Relaxed crystal structures

Nd4ZnSe3 (I4/mmm), relaxed in r2SCAN:
{"group": "I4/mmm", "cell": {"a": 5.998, "c": 11.984}, "sites": [["Nd", "4c", 0, 0.5, 0], ["Nd", "4e", 0, 0, 0.2506], ["Zn", "2a", 0, 0, 0], ["Se", "2b", 0, 0, 0.5], ["Se", "4d", 0, 0.5, 0.25]]}

Pr4SiSe3 (I4/mmm), relaxed in r2SCAN:
{"group": "I4/mmm", "cell": {"a": 6.045, "c": 12.161}, "sites": [["Pr", "4c", 0, 0.5, 0], ["Pr", "4e", 0, 0, 0.2418], ["Si", "2a", 0, 0, 0], ["Se", "2b", 0, 0, 0.5], ["Se", "4d", 0, 0.5, 0.25]]}

La4SnSe3 (I4/mmm), relaxed in r2SCAN:
{"group": "I4/mmm", "cell": {"a": 6.244, "c": 12.488}, "sites": [["La", "4c", 0, 0.5, 0], ["La", "4e", 0, 0, 0.2534], ["Sn", "2a", 0, 0, 0], ["Se", "2b", 0, 0, 0.5], ["Se", "4d", 0, 0.5, 0.25]]}
